Relaxed structures from a DFT study of acetic acid adsorbed on amorphous SiO2 with 2.1 OSiMe3 and 2.1 OH per nm²

They can include metastable forms and reference structures, such as a clean host or a free molecule. Learned potentials proposed many of the starting structures, and made any amorphous part.

A slab (C11H40O62Si32), relaxed in r2SCAN+rVV10 with the first 34 atoms held:
145
Lattice="12.0481 0 0 -0.1842 12.0409 0 0 0 35" pbc="T T F"
H 6.495 8.504 5
H 1.397 2.37 5.221
H 5.891 4.253 5.189
H 11.44 11.547 5.236
O 0.269 11.591 5.618
O 0.771 2.226 5.933
O 8.161 3.645 6.092
H 10.633 4.226 6.212
Si 6.606 3.958 6.436
Si 6.571 8.685 6.449
Si 0.771 0.764 6.654
O 7.192 10.182 6.744
H 2.94 4.14 6.884
Si 9.444 3.98 7.027
O 5.941 2.668 7.147
O 7.549 7.546 7.092
O 5.076 8.57 7.086
O 2.237 0.405 7.21
O 6.488 5.182 7.481
O 9.145 0.083 7.704
O 11.695 0.874 7.784
O 9.067 5.368 7.81
O 3.884 10.753 7.875
O 9.703 2.679 7.951
Si 7.654 6.183 7.968
Si 7.948 10.878 8
Si 3.326 0.06 8.346
Si 10.2 1.178 8.301
Si 4.285 9.267 8.312
O 8.806 9.659 8.647
O 2.967 8.441 8.835
O 6.863 11.426 9.101
O 5.329 9.28 9.562
O 2.308 11.819 9.685
Si 3.017 4.296 8.331
O 3.034 5.893 8.449
O 4.474 1.16 8.659
Si 5.365 2.511 8.664
O 4.383 3.739 8.993
O 1.802 3.608 9.159
O 7.318 6.446 9.527
Si 2.858 7.016 9.565
O 6.543 2.61 9.788
O 10.341 1.098 9.907
Si 9.196 9.472 10.212
O 1.413 6.772 10.259
O 10.673 10.028 10.469
O 11.739 3.26 10.575
O 4.14 7.024 10.574
Si 1.308 3.32 10.679
O 9.009 7.965 10.73
Si 7.095 11.482 10.702
O 9.044 3.164 10.796
Si 10.459 2.351 10.943
Si 4.966 8.395 10.913
Si 7.605 2.431 11
Si 7.665 7.078 10.967
Si 2.009 0.296 11.136
O 7.94 0.85 11.078
O 8.159 10.343 11.104
O 1.98 1.929 11.217
O 0.32 11.832 11.367
O 6.406 7.974 11.513
O 1.71 4.581 11.649
Si 1.179 6.127 11.735
O 5.836 11.285 11.696
O 3.964 9.255 11.841
Si 11.398 10.624 11.786
O 7.968 5.982 12.1
O 11.715 6.152 12.323
O 0.218 9.375 12.331
O 2.762 11.63 12.26
O 10.722 1.823 12.439
O 7.068 2.781 12.49
O 1.946 7.209 12.691
O 10.295 11.255 12.816
Si 3.361 10.277 12.939
H 7.856 10.122 13.196
Si 1.143 8.489 13.329
Si 5.942 11.258 13.344
Si 10.258 0.699 13.5
H 5.22 4.732 13.738
Si 8.374 6.117 13.678
Si 7.311 1.868 13.83
H 4.17 3.318 13.781
O 9.742 6.983 13.825
O 7.176 10.346 13.842
O 6.172 0.73 13.88
O 8.725 1.085 13.882
Si 11.285 6.533 13.868
O 2.258 9.525 13.864
O 4.557 10.68 13.935
O 8.734 4.676 14.28
H 6.286 6.969 14.321
C 4.613 4.106 14.398
O 0.114 7.83 14.388
O 7.252 6.948 14.496
H 8.077 4.114 14.726
O 11.142 0.734 14.836
H 3.804 4.736 14.775
O 11.618 5.299 14.819
O 4.706 7.557 14.876
O 7.067 2.807 15.125
H 10.467 9.645 15.196
H 6.749 8.372 15.616
H 0.477 2.554 15.674
H 9.011 10.5 15.718
H 1.214 10.9 15.708
Si 5.626 3.397 15.789
H 1.903 3.586 15.794
C 4.871 8.327 15.811
H 4.436 1.234 15.908
C 10.052 10.284 15.978
O 6.067 8.756 16.206
Si 11.035 11.846 16.221
C 0.953 3.334 16.272
H 2.812 8.472 16.345
Si 11.916 4.838 16.378
H 6.672 5.522 16.512
H 3.745 9.973 16.515
C 0.784 11.478 16.529
H 1.55 0.356 16.633
C 4.753 1.988 16.631
C 3.767 8.89 16.645
H 9.751 3.69 16.693
H 1.731 6.407 16.752
H 10.043 9.703 16.905
C 6.152 4.698 17.005
H 3.864 2.348 17.155
C 10.284 4.494 17.204
H 9.647 5.382 17.174
C 0.775 6.216 17.247
H 0.206 7.148 17.239
H 1.174 2.923 17.261
H 9.45 1.076 17.384
H 5.402 1.504 17.365
H 0.909 10.895 17.446
H 5.279 5.115 17.513
C 10.482 0.797 17.612
H 3.962 8.689 17.699
H 11.042 1.714 17.799
H 6.817 4.281 17.765
H 10.414 4.208 18.251
H 0.984 5.954 18.287
H 10.472 0.214 18.536

A slab (C11H40O62Si32), relaxed in r2SCAN+rVV10 with the first 34 atoms held:
145
Lattice="12.0481 0 0 -0.1842 12.0409 0 0 0 35" pbc="T T F"
H 6.495 8.504 5
H 1.397 2.37 5.221
H 5.891 4.253 5.189
H 11.44 11.547 5.236
O 0.269 11.591 5.618
O 0.771 2.226 5.933
O 8.161 3.645 6.092
H 10.633 4.226 6.212
Si 6.606 3.958 6.436
Si 6.571 8.685 6.449
Si 0.771 0.764 6.654
O 7.192 10.182 6.744
H 2.94 4.14 6.884
Si 9.444 3.98 7.027
O 5.941 2.668 7.147
O 7.549 7.546 7.092
O 5.076 8.57 7.086
O 2.237 0.405 7.21
O 6.488 5.182 7.481
O 9.145 0.083 7.704
O 11.695 0.874 7.784
O 9.067 5.368 7.81
O 3.884 10.753 7.875
O 9.703 2.679 7.951
Si 7.654 6.183 7.968
Si 7.948 10.878 8
Si 3.326 0.06 8.346
Si 10.2 1.178 8.301
Si 4.285 9.267 8.312
O 8.806 9.659 8.647
O 2.967 8.441 8.835
O 6.863 11.426 9.101
O 5.329 9.28 9.562
O 2.308 11.819 9.685
Si 3.017 4.297 8.331
O 3.039 5.894 8.447
O 4.474 1.159 8.659
Si 5.365 2.511 8.664
O 4.383 3.738 8.993
O 1.802 3.613 9.161
O 7.319 6.444 9.528
Si 2.86 7.016 9.564
O 6.543 2.61 9.788
O 10.339 1.096 9.907
Si 9.196 9.471 10.212
O 1.415 6.772 10.255
O 10.673 10.026 10.466
O 11.738 3.258 10.573
O 4.141 7.024 10.574
Si 1.306 3.322 10.68
O 9.008 7.964 10.732
Si 7.095 11.481 10.701
O 9.044 3.164 10.795
Si 10.458 2.349 10.943
Si 4.966 8.395 10.913
Si 7.606 2.431 11
Si 7.665 7.077 10.97
Si 2.008 0.298 11.135
O 7.94 0.85 11.078
O 8.159 10.342 11.104
O 1.981 1.931 11.217
O 0.317 11.837 11.361
O 6.406 7.974 11.513
O 1.701 4.583 11.652
Si 1.174 6.131 11.731
O 5.835 11.285 11.694
O 3.964 9.255 11.842
Si 11.4 10.625 11.779
O 7.964 5.981 12.105
O 11.706 6.169 12.305
O 0.23 9.38 12.32
O 2.758 11.63 12.26
O 10.72 1.821 12.439
O 7.072 2.782 12.491
O 1.942 7.208 12.692
O 10.295 11.251 12.811
Si 3.36 10.277 12.939
H 7.854 10.121 13.191
Si 1.143 8.492 13.325
Si 5.941 11.259 13.342
Si 10.257 0.694 13.497
H 5.249 4.746 13.734
Si 8.369 6.12 13.684
Si 7.312 1.866 13.83
H 4.182 3.346 13.77
O 9.737 6.986 13.825
O 7.176 10.347 13.839
O 6.172 0.731 13.878
O 8.726 1.08 13.882
Si 11.282 6.543 13.855
O 2.26 9.525 13.866
O 4.557 10.683 13.933
O 8.733 4.684 14.297
H 6.281 6.969 14.338
C 4.632 4.126 14.39
O 0.104 7.842 14.379
O 7.249 6.957 14.499
H 8.076 4.111 14.728
O 11.143 0.724 14.831
H 3.83 4.767 14.766
O 11.632 5.303 14.793
O 4.706 7.571 14.918
O 7.07 2.805 15.126
H 10.423 9.65 15.225
H 0.438 2.529 15.6
H 1.919 3.485 15.608
H 6.766 8.376 15.621
H 8.977 10.527 15.737
H 1.181 10.858 15.731
Si 5.631 3.403 15.785
C 4.889 8.356 15.837
H 4.415 1.254 15.887
C 10.015 10.301 16.001
C 0.994 3.287 16.155
O 6.094 8.777 16.212
Si 11.019 11.852 16.228
Si 0 4.846 16.325
H 2.837 8.542 16.384
H 6.706 5.508 16.527
H 1.958 6.334 16.482
H 3.796 10.032 16.521
C 0.762 11.459 16.542
H 1.544 0.329 16.625
C 4.743 1.997 16.616
C 3.8 8.951 16.669
H 9.851 3.839 16.812
H 9.998 9.729 16.933
C 6.16 4.694 17.01
H 3.86 2.364 17.145
H 1.262 2.873 17.13
C 1.057 6.182 17.085
H 0.531 7.138 17.142
H 5.388 1.498 17.343
C 10.473 4.6 17.285
H 9.895 5.528 17.311
H 9.458 1.139 17.361
H 5.285 5.129 17.5
H 0.879 10.892 17.469
C 10.482 0.84 17.6
H 4.001 8.764 17.725
H 11.063 1.747 17.773
H 6.801 4.266 17.784
H 1.373 5.906 18.094
H 10.665 4.295 18.317
H 10.453 0.274 18.535

A slab (C11H40O62Si32), relaxed in r2SCAN+rVV10 with the first 34 atoms held:
145
Lattice="12.0481 0 0 -0.1842 12.0409 0 0 0 35" pbc="T T F"
H 6.495 8.504 5
H 1.397 2.37 5.221
H 5.891 4.253 5.189
H 11.44 11.547 5.236
O 0.269 11.591 5.618
O 0.771 2.226 5.933
O 8.161 3.645 6.092
H 10.633 4.226 6.212
Si 6.606 3.958 6.436
Si 6.571 8.685 6.449
Si 0.771 0.764 6.654
O 7.192 10.182 6.744
H 2.94 4.14 6.884
Si 9.444 3.98 7.027
O 5.941 2.668 7.147
O 7.549 7.546 7.092
O 5.076 8.57 7.086
O 2.237 0.405 7.21
O 6.488 5.182 7.481
O 9.145 0.083 7.704
O 11.695 0.874 7.784
O 9.067 5.368 7.81
O 3.884 10.753 7.875
O 9.703 2.679 7.951
Si 7.654 6.183 7.968
Si 7.948 10.878 8
Si 3.326 0.06 8.346
Si 10.2 1.178 8.301
Si 4.285 9.267 8.312
O 8.806 9.659 8.647
O 2.967 8.441 8.835
O 6.863 11.426 9.101
O 5.329 9.28 9.562
O 2.308 11.819 9.685
Si 3.016 4.298 8.331
O 3.024 5.894 8.449
O 4.473 1.162 8.66
Si 5.364 2.514 8.665
O 4.386 3.745 8.99
O 1.808 3.604 9.162
O 7.325 6.428 9.534
Si 2.853 7.016 9.569
O 6.54 2.613 9.794
O 10.342 1.094 9.907
Si 9.208 9.474 10.21
O 1.411 6.773 10.268
O 10.689 10.017 10.479
O 11.742 3.259 10.566
O 4.142 7.022 10.569
Si 1.31 3.32 10.682
O 9.011 7.964 10.719
Si 7.105 11.478 10.699
O 9.047 3.166 10.784
Si 10.462 2.353 10.934
Si 4.963 8.394 10.908
Si 7.61 2.432 10.999
Si 7.667 7.083 10.966
Si 2.018 0.293 11.142
O 7.939 0.852 11.078
O 8.183 10.357 11.1
O 1.978 1.926 11.22
O 0.334 11.817 11.388
O 6.412 7.993 11.495
O 1.702 4.581 11.653
Si 1.176 6.131 11.749
O 5.85 11.269 11.695
O 3.961 9.248 11.84
Si 11.409 10.608 11.802
O 7.96 6.034 12.15
O 11.715 6.155 12.345
O 2.786 11.634 12.261
O 10.72 1.831 12.434
O 0.218 9.361 12.364
O 7.105 2.783 12.501
O 1.954 7.212 12.694
O 10.298 11.253 12.824
Si 3.367 10.272 12.941
H 8.01 10.35 13.349
Si 5.954 11.229 13.339
Si 1.16 8.479 13.36
Si 10.281 0.705 13.502
H 4.267 3.374 13.695
Si 8.295 6.357 13.723
Si 7.33 1.858 13.836
H 5.236 4.848 13.829
O 9.74 7.096 13.796
O 7.169 10.255 13.817
O 6.212 0.697 13.873
O 8.742 1.062 13.892
Si 11.258 6.562 13.878
O 2.265 9.536 13.874
O 4.582 10.643 13.933
H 7.138 8.282 14.049
C 4.634 4.13 14.395
O 7.175 7.36 14.356
O 0.132 7.818 14.415
O 8.445 5.039 14.601
H 7.841 4.288 14.706
O 11.176 0.754 14.826
H 3.779 4.69 14.78
O 11.477 5.314 14.841
O 7.068 2.808 15.112
H 10.532 9.684 15.213
O 3.713 7.214 15.467
H 0.466 2.627 15.686
H 5.981 7.693 15.69
H 4.402 1.207 15.801
Si 5.609 3.371 15.782
H 1.858 3.706 15.799
H 9.065 10.498 15.777
H 1.26 10.977 15.775
C 10.118 10.311 16.005
C 4.183 8.081 16.172
Si 11.064 11.899 16.235
C 0.921 3.42 16.283
O 5.498 8.286 16.305
Si 11.841 4.893 16.404
H 1.559 0.478 16.629
C 4.723 1.929 16.553
H 6.706 5.422 16.624
H 3.576 10.062 16.617
C 0.815 11.583 16.568
H 1.595 6.546 16.691
H 9.686 3.724 16.756
H 2.331 8.827 16.916
H 10.146 9.726 16.929
C 3.39 9.053 16.988
H 3.834 2.28 17.085
C 6.11 4.619 17.06
C 0.676 6.306 17.232
H 9.439 1.131 17.339
H 5.36 1.41 17.274
H 1.163 3.014 17.269
C 10.241 4.509 17.273
H 9.602 5.396 17.294
H 0.058 7.206 17.264
H 5.223 5.069 17.513
H 0.951 11.046 17.51
C 10.466 0.856 17.596
H 11.018 1.776 17.793
H 6.701 4.158 17.855
H 3.718 9.024 18.029
H 10.411 4.19 18.304
H 0.943 6.043 18.26
H 10.432 0.277 18.522

A slab (C11H40O62Si32), relaxed in r2SCAN+rVV10 with the first 34 atoms held:
145
Lattice="12.0481 0 0 -0.1842 12.0409 0 0 0 35" pbc="T T F"
H 6.495 8.504 5
H 1.397 2.37 5.221
H 5.891 4.253 5.189
H 11.44 11.547 5.236
O 0.269 11.591 5.618
O 0.771 2.226 5.933
O 8.161 3.645 6.092
H 10.633 4.226 6.212
Si 6.606 3.958 6.436
Si 6.571 8.685 6.449
Si 0.771 0.764 6.654
O 7.192 10.182 6.744
H 2.94 4.14 6.884
Si 9.444 3.98 7.027
O 5.941 2.668 7.147
O 7.549 7.546 7.092
O 5.076 8.57 7.086
O 2.237 0.405 7.21
O 6.488 5.182 7.481
O 9.145 0.083 7.704
O 11.695 0.874 7.784
O 9.067 5.368 7.81
O 3.884 10.753 7.875
O 9.703 2.679 7.951
Si 7.654 6.183 7.968
Si 7.948 10.878 8
Si 3.326 0.06 8.346
Si 10.2 1.178 8.301
Si 4.285 9.267 8.312
O 8.806 9.659 8.647
O 2.967 8.441 8.835
O 6.863 11.426 9.101
O 5.329 9.28 9.562
O 2.308 11.819 9.685
Si 3.015 4.298 8.332
O 3.028 5.894 8.454
O 4.473 1.161 8.659
Si 5.364 2.512 8.665
O 4.382 3.741 8.992
O 1.802 3.614 9.165
O 7.319 6.445 9.526
Si 2.857 7.019 9.57
O 6.54 2.613 9.791
O 10.337 1.094 9.907
Si 9.196 9.471 10.212
O 1.415 6.784 10.271
O 10.674 10.025 10.463
O 11.736 3.256 10.571
O 4.14 7.026 10.578
Si 1.302 3.323 10.683
O 9.01 7.964 10.732
Si 7.095 11.481 10.702
O 9.044 3.163 10.794
Si 10.456 2.347 10.941
Si 4.973 8.394 10.914
Si 7.604 2.432 11.002
Si 7.672 7.07 10.968
Si 2.007 0.3 11.134
O 7.936 0.851 11.078
O 8.161 10.344 11.104
O 1.983 1.934 11.22
O 0.313 11.846 11.352
O 6.411 7.965 11.511
O 1.686 4.586 11.659
Si 1.163 6.136 11.742
O 5.835 11.282 11.694
Si 11.406 10.626 11.772
O 3.974 9.246 11.857
O 7.991 5.958 12.082
O 11.691 6.184 12.31
O 0.253 9.387 12.299
O 2.752 11.623 12.257
O 10.722 1.818 12.437
O 7.077 2.783 12.495
O 1.933 7.201 12.717
O 10.306 11.244 12.813
Si 3.359 10.276 12.944
H 7.859 10.124 13.228
Si 1.14 8.502 13.33
Si 5.939 11.26 13.342
Si 10.265 0.689 13.495
Si 8.377 6.065 13.664
Si 7.322 1.86 13.828
O 9.712 6.98 13.842
O 6.173 0.734 13.873
O 8.729 1.063 13.874
H 4.194 3.364 13.85
H 5.253 4.774 13.858
Si 11.268 6.562 13.859
O 2.26 9.526 13.877
O 7.158 10.34 13.854
O 4.551 10.696 13.936
O 8.784 4.629 14.255
O 7.111 6.768 14.389
O 0.073 7.876 14.371
C 4.645 4.125 14.493
H 5.369 7.224 14.538
H 8.134 4.073 14.717
O 11.152 0.728 14.828
O 11.646 5.335 14.803
H 3.838 4.735 14.907
O 4.625 7.666 15.006
O 7.098 2.789 15.134
H 7.161 7.347 15.187
H 10.438 9.668 15.259
H 1.921 3.473 15.606
H 0.408 2.571 15.652
Si 5.673 3.356 15.844
H 8.976 10.53 15.753
H 1.172 10.863 15.801
H 4.449 1.207 15.893
C 10.015 10.322 16.025
C 5.123 8.302 16.07
C 1.001 3.322 16.177
Si 11.009 11.88 16.241
Si 0.058 4.913 16.333
H 3.89 9.993 16.286
H 2.029 6.395 16.35
O 6.304 8.266 16.376
H 1.533 0.366 16.64
C 4.795 1.924 16.64
C 0.749 11.496 16.585
H 6.774 5.423 16.657
C 4.088 9.065 16.827
H 9.898 3.983 16.904
H 3.151 8.511 16.872
C 1.17 6.25 17.012
H 9.996 9.759 16.962
C 6.224 4.596 17.11
H 0.65 7.207 17.095
H 3.924 2.276 17.198
H 1.276 2.92 17.156
H 9.431 1.195 17.308
H 5.45 1.398 17.339
C 10.558 4.73 17.35
H 10.01 5.676 17.387
H 0.857 10.963 17.534
C 10.447 0.896 17.58
H 5.362 5.023 17.63
H 11.028 1.804 17.75
H 4.456 9.299 17.821
H 6.868 4.13 17.86
H 1.549 5.981 18.002
H 10.772 4.428 18.378
H 10.392 0.349 18.524

A slab (C11H40O62Si32), relaxed in r2SCAN+rVV10 with the first 34 atoms held:
145
Lattice="12.0481 0 0 -0.1842 12.0409 0 0 0 35" pbc="T T F"
H 6.495 8.504 5
H 1.397 2.37 5.221
H 5.891 4.253 5.189
H 11.44 11.547 5.236
O 0.269 11.591 5.618
O 0.771 2.226 5.933
O 8.161 3.645 6.092
H 10.633 4.226 6.212
Si 6.606 3.958 6.436
Si 6.571 8.685 6.449
Si 0.771 0.764 6.654
O 7.192 10.182 6.744
H 2.94 4.14 6.884
Si 9.444 3.98 7.027
O 5.941 2.668 7.147
O 7.549 7.546 7.092
O 5.076 8.57 7.086
O 2.237 0.405 7.21
O 6.488 5.182 7.481
O 9.145 0.083 7.704
O 11.695 0.874 7.784
O 9.067 5.368 7.81
O 3.884 10.753 7.875
O 9.703 2.679 7.951
Si 7.654 6.183 7.968
Si 7.948 10.878 8
Si 3.326 0.06 8.346
Si 10.2 1.178 8.301
Si 4.285 9.267 8.312
O 8.806 9.659 8.647
O 2.967 8.441 8.835
O 6.863 11.426 9.101
O 5.329 9.28 9.562
O 2.308 11.819 9.685
Si 3.014 4.297 8.332
O 3.024 5.894 8.454
O 4.474 1.161 8.661
Si 5.365 2.513 8.667
O 4.382 3.742 8.991
O 1.802 3.611 9.165
O 7.327 6.437 9.532
Si 2.858 7.018 9.571
O 6.538 2.616 9.798
O 10.34 1.094 9.907
Si 9.205 9.472 10.207
O 1.417 6.78 10.278
O 10.688 10.023 10.447
O 11.738 3.254 10.578
O 4.145 7.024 10.572
Si 1.306 3.32 10.684
O 9.017 7.965 10.723
Si 7.104 11.477 10.701
O 9.046 3.161 10.8
Si 10.458 2.345 10.944
Si 4.973 8.393 10.91
Si 7.605 2.43 11.007
Si 7.676 7.077 10.971
Si 2.016 0.299 11.137
O 7.939 0.851 11.073
O 8.181 10.353 11.101
O 1.986 1.932 11.22
O 0.325 11.839 11.365
O 6.416 7.983 11.504
O 1.695 4.58 11.66
O 5.853 11.27 11.704
Si 1.174 6.128 11.75
O 3.967 9.246 11.844
Si 11.414 10.616 11.761
O 7.982 6.01 12.129
O 11.71 6.176 12.337
O 0.256 9.371 12.285
O 2.772 11.631 12.259
O 10.724 1.81 12.439
O 7.09 2.769 12.509
O 1.951 7.198 12.715
O 10.305 11.227 12.8
Si 3.369 10.278 12.939
Si 1.155 8.5 13.312
H 7.973 10.262 13.354
Si 5.952 11.227 13.351
Si 10.277 0.672 13.492
Si 8.326 6.235 13.72
Si 7.333 1.841 13.84
O 9.73 7.059 13.812
O 7.142 10.239 13.845
O 6.203 0.695 13.89
O 8.736 1.028 13.869
Si 11.26 6.576 13.873
O 2.269 9.524 13.865
O 4.57 10.655 13.936
H 4.3 3.623 13.963
H 5.278 5.075 14.236
H 7 7.992 14.241
O 8.631 4.848 14.449
O 0.1 7.885 14.375
O 7.147 7.063 14.458
H 7.984 4.178 14.72
C 4.709 4.284 14.732
O 11.163 0.694 14.82
O 11.585 5.374 14.857
O 7.121 2.78 15.133
H 3.868 4.764 15.242
H 10.336 9.692 15.179
H 1.871 3.453 15.305
H 0.373 2.53 15.442
H 8.934 10.544 15.833
H 1.171 10.796 15.798
H 4.45 1.263 15.925
C 1.012 3.253 15.95
Si 5.76 3.364 15.958
C 9.987 10.306 16.012
H 2.442 8.062 16.17
Si 11.014 11.842 16.236
Si 0.113 4.826 16.304
H 0.083 8.03 16.314
C 0.741 11.423 16.582
H 1.54 0.282 16.661
C 4.859 1.918 16.697
H 6.959 5.352 16.799
H 1.386 2.799 16.871
H 9.949 4.011 16.939
O 1.282 5.83 16.874
H 10.039 9.687 16.912
O -0.01 7.744 17.235
C 2.409 7.87 17.243
H 9.472 1.205 17.308
H 5.514 1.321 17.335
H 4.027 2.273 17.311
C 6.445 4.501 17.253
C 10.693 4.649 17.421
H 3.31 7.319 17.515
H 0.819 10.872 17.523
C 10.478 0.871 17.576
H 10.234 5.624 17.597
C 1.173 7.059 17.592
H 11.089 1.759 17.748
H 2.399 8.823 17.77
H 7.152 3.984 17.906
H 5.639 4.895 17.876
H 10.949 4.208 18.386
H 10.409 0.322 18.518
C 1.068 6.769 19.077
H 0.151 6.218 19.281
H 1.922 6.174 19.399
H 1.047 7.702 19.64

A slab (C9H36O60Si32), relaxed in r2SCAN+rVV10 with the first 34 atoms held:
137
Lattice="12.0481 0 0 -0.1842 12.0409 0 0 0 31" pbc="T T F"
H 6.495 8.504 5
H 1.397 2.37 5.221
H 5.891 4.253 5.189
H 11.44 11.547 5.236
O 0.269 11.591 5.618
O 0.771 2.226 5.933
O 8.161 3.645 6.092
H 10.633 4.226 6.212
Si 6.606 3.958 6.436
Si 6.571 8.685 6.449
Si 0.771 0.764 6.654
O 7.192 10.182 6.744
H 2.94 4.14 6.884
Si 9.444 3.98 7.027
O 5.941 2.668 7.147
O 7.549 7.546 7.092
O 5.076 8.57 7.086
O 2.237 0.405 7.21
O 6.488 5.182 7.481
O 9.145 0.083 7.704
O 11.695 0.874 7.784
O 9.067 5.368 7.81
O 3.884 10.753 7.875
O 9.703 2.679 7.951
Si 7.654 6.183 7.968
Si 7.948 10.878 8
Si 3.326 0.06 8.346
Si 10.2 1.178 8.301
Si 4.285 9.267 8.312
O 8.806 9.659 8.647
O 2.967 8.441 8.835
O 6.863 11.426 9.101
O 5.329 9.28 9.562
O 2.308 11.819 9.685
Si 3.015 4.296 8.331
O 3.023 5.893 8.454
O 4.473 1.162 8.66
Si 5.365 2.513 8.666
O 4.384 3.743 8.991
O 1.806 3.604 9.162
O 7.319 6.439 9.528
Si 2.856 7.017 9.57
O 6.537 2.612 9.798
O 10.338 1.093 9.907
Si 9.203 9.472 10.21
O 1.414 6.781 10.274
O 10.684 10.02 10.469
O 11.739 3.254 10.567
O 4.143 7.023 10.572
Si 1.306 3.317 10.681
O 9.011 7.963 10.721
Si 7.102 11.477 10.701
O 9.043 3.163 10.792
Si 10.458 2.349 10.938
Si 4.968 8.394 10.91
Si 7.606 2.429 11.005
Si 7.668 7.078 10.966
Si 2.011 0.294 11.138
O 7.937 0.849 11.079
O 8.178 10.353 11.103
O 1.983 1.928 11.221
O 0.32 11.836 11.364
O 6.412 7.986 11.505
O 1.695 4.58 11.654
Si 1.167 6.127 11.746
O 5.848 11.266 11.698
O 3.962 9.244 11.846
Si 11.409 10.618 11.782
O 7.966 6.004 12.118
O 11.7 6.164 12.323
O 0.245 9.377 12.321
O 2.759 11.62 12.264
O 10.721 1.825 12.435
O 7.095 2.771 12.507
O 1.942 7.194 12.714
O 10.309 11.246 12.822
Si 3.359 10.268 12.945
Si 1.143 8.485 13.338
H 7.962 10.25 13.329
Si 5.948 11.222 13.344
Si 10.286 0.697 13.502
Si 8.308 6.237 13.707
Si 7.334 1.844 13.839
H 4.276 3.409 13.768
O 9.715 7.055 13.797
O 7.141 10.236 13.838
O 6.212 0.691 13.88
O 8.746 1.05 13.891
H 5.245 4.881 13.922
Si 11.245 6.564 13.859
O 2.269 9.507 13.878
O 4.565 10.657 13.934
H 6.985 7.999 14.217
O 8.598 4.85 14.441
O 7.132 7.072 14.443
O 0.094 7.844 14.384
C 4.654 4.148 14.479
H 7.945 4.192 14.727
O 11.185 0.749 14.824
O 11.533 5.328 14.823
H 3.794 4.681 14.893
O 7.086 2.782 15.129
H 10.532 9.673 15.22
H 0.482 2.639 15.713
Si 5.66 3.365 15.835
H 1.879 3.707 15.827
H 9.072 10.512 15.763
H 1.281 10.955 15.758
H 4.448 1.207 15.885
C 10.12 10.312 16.004
Si 11.085 11.889 16.23
C 0.935 3.436 16.305
Si 11.851 4.909 16.394
H 1.585 0.448 16.624
C 4.769 1.941 16.627
H 6.694 5.475 16.598
C 0.835 11.557 16.553
H 9.715 3.709 16.721
H 1.582 6.603 16.745
H 10.132 9.734 16.932
C 6.22 4.618 17.082
H 3.88 2.299 17.152
C 10.239 4.519 17.233
H 9.582 5.392 17.218
C 0.648 6.335 17.245
H 1.164 3.041 17.299
H 0.016 7.226 17.256
H 9.473 1.122 17.35
H 5.404 1.43 17.355
H 0.969 11.012 17.491
C 10.503 0.85 17.597
H 5.367 4.992 17.654
H 11.055 1.771 17.785
H 6.933 4.184 17.786
H 10.39 4.227 18.275
H 0.884 6.079 18.282
H 10.481 0.275 18.526

A slab (C9H36O60Si32), relaxed in r2SCAN+rVV10 with the first 34 atoms held:
137
Lattice="12.0481 0 0 -0.1842 12.0409 0 0 0 31" pbc="T T F"
H 6.495 8.504 5
H 1.397 2.37 5.221
H 5.891 4.253 5.189
H 11.44 11.547 5.236
O 0.269 11.591 5.618
O 0.771 2.226 5.933
O 8.161 3.645 6.092
H 10.633 4.226 6.212
Si 6.606 3.958 6.436
Si 6.571 8.685 6.449
Si 0.771 0.764 6.654
O 7.192 10.182 6.744
H 2.94 4.14 6.884
Si 9.444 3.98 7.027
O 5.941 2.668 7.147
O 7.549 7.546 7.092
O 5.076 8.57 7.086
O 2.237 0.405 7.21
O 6.488 5.182 7.481
O 9.145 0.083 7.704
O 11.695 0.874 7.784
O 9.067 5.368 7.81
O 3.884 10.753 7.875
O 9.703 2.679 7.951
Si 7.654 6.183 7.968
Si 7.948 10.878 8
Si 3.326 0.06 8.346
Si 10.2 1.178 8.301
Si 4.285 9.267 8.312
O 8.806 9.659 8.647
O 2.967 8.441 8.835
O 6.863 11.426 9.101
O 5.329 9.28 9.562
O 2.308 11.819 9.685
Si 3.015 4.297 8.332
O 3.021 5.893 8.455
O 4.473 1.162 8.66
Si 5.365 2.513 8.666
O 4.384 3.744 8.99
O 1.805 3.605 9.163
O 7.318 6.44 9.528
Si 2.854 7.018 9.572
O 6.537 2.612 9.798
O 10.338 1.093 9.907
Si 9.203 9.472 10.21
O 1.413 6.782 10.277
O 10.682 10.022 10.471
O 11.739 3.255 10.567
O 4.142 7.024 10.573
Si 1.307 3.318 10.682
O 9.011 7.964 10.72
Si 7.102 11.477 10.701
O 9.044 3.164 10.79
Si 10.458 2.35 10.937
Si 4.967 8.395 10.911
Si 7.607 2.43 11.004
Si 7.667 7.079 10.965
Si 2.011 0.295 11.138
O 7.937 0.85 11.078
O 8.178 10.353 11.103
O 1.984 1.929 11.221
O 0.318 11.839 11.363
O 6.412 7.987 11.504
O 1.695 4.58 11.655
Si 1.166 6.127 11.749
O 5.847 11.267 11.698
O 3.962 9.245 11.847
Si 11.409 10.621 11.783
O 7.965 6.005 12.117
O 11.7 6.161 12.33
O 0.247 9.381 12.32
O 2.757 11.621 12.264
O 10.719 1.827 12.435
O 7.097 2.772 12.506
O 1.941 7.196 12.717
O 10.31 11.249 12.825
Si 3.358 10.269 12.946
Si 1.142 8.488 13.339
H 7.963 10.254 13.333
Si 5.947 11.224 13.344
Si 10.285 0.7 13.504
H 4.266 3.298 13.732
Si 8.305 6.241 13.706
Si 7.333 1.847 13.839
H 5.193 4.8 13.843
O 9.711 7.058 13.796
O 7.14 10.238 13.838
O 6.211 0.693 13.878
O 8.746 1.053 13.893
Si 11.241 6.567 13.863
O 2.269 9.508 13.88
O 4.565 10.659 13.934
H 6.985 8.005 14.213
C 4.618 4.071 14.42
O 8.591 4.854 14.442
O 7.128 7.078 14.438
O 0.09 7.849 14.384
H 7.937 4.198 14.73
O 11.185 0.755 14.826
H 3.739 4.592 14.809
O 11.525 5.337 14.837
O 7.078 2.785 15.128
H 10.541 9.679 15.227
H 0.477 2.667 15.771
Si 5.635 3.361 15.808
H 9.074 10.512 15.758
H 1.28 10.98 15.78
H 4.48 1.174 15.931
H 1.865 3.744 15.909
C 10.121 10.318 16.006
Si 11.076 11.9 16.235
C 0.911 3.472 16.367
Si 11.817 4.938 16.418
H 6.605 5.525 16.505
C 4.774 1.945 16.646
C 0.826 11.578 16.573
H 1.57 0.471 16.651
H 9.683 3.728 16.73
H 1.529 6.65 16.781
H 10.129 9.743 16.937
C 6.157 4.668 17.014
H 3.869 2.299 17.147
C 10.195 4.547 17.238
H 9.533 5.415 17.206
H 9.445 1.123 17.334
C 0.589 6.38 17.268
H -0.05 7.266 17.26
H 5.413 1.481 17.401
H 1.119 3.085 17.369
H 0.954 11.031 17.511
C 10.475 0.861 17.592
H 5.293 5.033 17.575
H 6.882 4.277 17.732
H 11.017 1.788 17.781
H 10.336 4.267 18.286
H 0.81 6.136 18.311
H 10.449 0.29 18.523
